Relaxed crystal structures

KNiAs (P4/nmm), relaxed in r2SCAN:
{"group": "P4/nmm", "origin": 2, "cell": {"a": 4.196, "c": 7.485}, "sites": [["K", "2c", 0.25, 0.25, 0.66], ["Ni", "2a", 0.75, 0.25, 0], ["As", "2c", 0.25, 0.25, 0.1473]]}

Na5Ni6As6 (Cmm2), relaxed in r2SCAN:
{"group": "Cmm2", "cell": {"a": 5.71, "b": 17.105, "c": 6.501}, "sites": [["Na", "4e", 0, 0.3319, 0.652], ["Na", "4e", 0, 0.1597, 0.345], ["Na", "2b", 0, 0.5, 0.3436], ["Ni", "8f", 0.2536, 0.0838, -0.0129], ["Ni", "4c", 0.25, 0.25, 0.0032], ["As", "2a", 0, 0, 0.1556], ["As", "4e", 0, 0.3339, 0.185], ["As", "4e", 0, 0.1676, 0.8127], ["As", "2b", 0, 0.5, 0.8055]]}

CsNi2As2 (C2/c), relaxed in r2SCAN:
{"group": "C2/c", "cell": {"a": 14.224, "b": 4.131, "c": 8.075, "beta": 103.51}, "sites": [["Cs", "4e", 0, -0.0067, 0.25], ["Ni", "8f", 0.2486, 0.0911, 0.6448], ["As", "8f", 0.1777, 0.4139, 0.0698]]}

KNi4As3 (P4/mmm), relaxed in r2SCAN:
{"group": "P4/mmm", "cell": {"a": 3.753, "c": 9.895}, "sites": [["K", "1a", 0, 0, 0], ["Ni", "4i", 0, 0.5, 0.3561], ["As", "1b", 0, 0, 0.5], ["As", "2h", 0.5, 0.5, 0.2172]]}

KNi4As3 (P4/mmm), relaxed in PBEsol:
{"group": "P4/mmm", "cell": {"a": 3.732, "c": 9.769}, "sites": [["K", "1a", 0, 0, 0], ["Ni", "4i", 0, 0.5, 0.3553], ["As", "1b", 0, 0, 0.5], ["As", "2h", 0.5, 0.5, 0.2139]]}

KNi3As2 (C2/m), relaxed in r2SCAN:
{"group": "C2/m", "cell": {"a": 14.662, "b": 3.732, "c": 8.332, "beta": 111.76}, "sites": [["K", "4i", 0.855, 0, 0.452], ["Ni", "4i", 0.0492, 0, 0.9027], ["Ni", "4i", 0.5809, 0, 0.1291], ["Ni", "4i", 0.3145, 0, 0.0459], ["As", "4i", 0.1872, 0, 0.1528], ["As", "4i", 0.4713, 0, 0.2655]]}
